Relaxed surfaces of BaGa2O4 (P21)

Miller indices refer to the conventional cell with roughly a = 5.4 Å, b = 9.2 Å, c = 8.8 Å, beta = 92.3°. A slab's termination, or an adsorbate's site, needn't be the most stable one. Unless it was free, the lattice is the bulk crystal's, which may come from another functional.

A (001) slab (4 Ba, 8 Ga and 16 O atoms), relaxed in r2SCAN with the first 8 atoms held:
28
Lattice="5.3876 0 0 0 9.2574 0 0 0 25.1698" pbc="T T F"
O 1.716 0.037 11.031
Ga 0.988 7.616 10.971
O 4.547 2.544 12.469
Ba 1.14 4.554 12.586
Ba 3.897 9.182 12.584
O 0.49 7.172 12.701
O 3.321 4.666 14.139
Ga 4.049 2.988 14.199
Ba 4.132 0.137 8.087
O 1.768 0.768 8.195
Ga 1.346 1.432 9.832
O 4.867 1.681 9.806
O 4.745 7.629 10.036
Ga 3.806 6.127 10.324
O 4.685 4.634 10.526
O 2.062 6.22 10.495
O 2.163 2.874 10.65
Ga 3.973 2.95 10.759
Ga 1.065 7.579 14.411
O 2.874 7.502 14.519
O 0.353 0.005 14.644
O 2.975 1.591 14.675
Ga 1.232 1.499 14.846
O 0.292 3.001 15.134
Ga 3.691 6.061 15.337
O 0.171 6.309 15.364
O 3.27 5.397 16.974
Ba 0.906 4.766 17.083

A (001) slab with F added as an adsorbate (4 Ba, 1 F, 8 Ga and 16 O atoms, net moment 1 μB), relaxed in r2SCAN with the first 16 atoms held:
29
Lattice="5.3876 0 0 0 9.2574 0 0 0 25.1698" pbc="T T F"
Ba 4.132 0.137 6.837
O 1.768 0.768 6.945
Ga 1.346 1.432 8.582
O 4.867 1.681 8.556
O 4.745 7.629 8.786
Ga 3.806 6.127 9.074
O 2.062 6.22 9.245
O 4.685 4.634 9.276
O 2.163 2.874 9.4
Ga 3.973 2.95 9.509
Ga 0.988 7.616 9.721
O 1.716 0.037 9.781
O 4.547 2.544 11.219
Ba 1.14 4.554 11.336
Ba 3.897 9.182 11.334
O 0.49 7.172 11.451
Ga 4.008 2.859 12.954
O 3.17 4.497 13.172
O 2.905 7.425 13.194
Ga 1.082 7.59 13.165
O 2.884 1.488 13.252
O 0.365 9.204 13.542
O 0.264 2.969 13.761
Ga 3.824 6.066 13.929
Ga 1.26 1.422 14.02
O 0.261 6.181 14.034
O 3.448 5.255 15.598
Ba 0.934 4.381 15.705
F 1.515 1.817 15.833

A (001) slab (4 Ba, 8 Ga and 16 O atoms), relaxed in r2SCAN with the first 16 atoms held:
28
Lattice="5.3876 0 0 0 9.2574 0 0 0 25.1698" pbc="T T F"
Ba 4.132 0.137 6.837
O 1.768 0.768 6.945
Ga 1.346 1.432 8.582
O 4.867 1.681 8.556
O 4.745 7.629 8.786
Ga 3.806 6.127 9.074
O 2.062 6.22 9.245
O 4.685 4.634 9.276
O 2.163 2.874 9.4
Ga 3.973 2.95 9.509
Ga 0.988 7.616 9.721
O 1.716 0.037 9.781
O 4.547 2.544 11.219
Ba 1.14 4.554 11.336
Ba 3.897 9.182 11.334
O 0.49 7.172 11.451
O 3.377 4.764 12.709
Ga 3.991 3.081 12.899
Ga 1.04 7.611 13.161
O 2.848 7.555 13.29
O 0.32 0.036 13.39
O 2.9 1.699 13.381
Ga 1.16 1.555 13.559
O 0.222 3.055 13.87
Ga 3.664 6.078 14.029
O 0.137 6.361 14.136
O 3.215 5.308 15.612
Ba 0.822 4.765 15.821

A (001) slab (4 Ba, 8 Ga and 16 O atoms), relaxed in HSE06+D4 with the first 16 atoms held:
28
Lattice="5.3876 0 0 0 9.2574 0 0 0 25.1698" pbc="T T F"
Ba 4.132 0.137 6.837
O 1.768 0.768 6.945
Ga 1.346 1.432 8.582
O 4.867 1.681 8.556
O 4.745 7.629 8.786
Ga 3.806 6.127 9.074
O 2.062 6.22 9.245
O 4.685 4.634 9.276
O 2.163 2.874 9.4
Ga 3.973 2.95 9.509
Ga 0.988 7.616 9.721
O 1.716 0.037 9.781
O 4.547 2.544 11.219
Ba 1.14 4.554 11.336
Ba 3.897 9.182 11.334
O 0.49 7.172 11.451
O 3.362 4.772 12.684
Ga 3.977 3.093 12.88
Ga 1.032 7.623 13.15
O 2.868 1.725 13.341
O 2.837 7.567 13.264
O 0.31 0.044 13.369
Ga 1.136 1.568 13.527
O 0.202 3.062 13.856
Ga 3.657 6.091 13.992
O 0.125 6.371 14.118
O 3.182 5.326 15.568
Ba 0.828 4.78 15.777

A (001) slab with F added as an adsorbate (4 Ba, 1 F, 8 Ga and 16 O atoms, net moment 1 μB), relaxed in HSE06+D4 with the first 16 atoms held:
29
Lattice="5.3876 0 0 0 9.2574 0 0 0 25.1698" pbc="T T F"
Ba 4.132 0.137 6.837
O 1.768 0.768 6.945
Ga 1.346 1.432 8.582
O 4.867 1.681 8.556
O 4.745 7.629 8.786
Ga 3.806 6.127 9.074
O 2.062 6.22 9.245
O 4.685 4.634 9.276
O 2.163 2.874 9.4
Ga 3.973 2.95 9.509
Ga 0.988 7.616 9.721
O 1.716 0.037 9.781
O 4.547 2.544 11.219
Ba 1.14 4.554 11.336
Ba 3.897 9.182 11.334
O 0.49 7.172 11.451
Ga 3.982 2.873 12.928
O 2.852 1.505 13.209
O 3.148 4.505 13.156
O 2.891 7.435 13.185
Ga 1.071 7.597 13.154
O 0.355 9.204 13.54
O 0.231 2.973 13.757
Ga 3.815 6.064 13.873
Ga 1.24 1.432 13.988
O 0.242 6.186 14.022
O 3.446 5.307 15.609
Ba 0.925 4.385 15.653
F 1.525 1.844 15.801
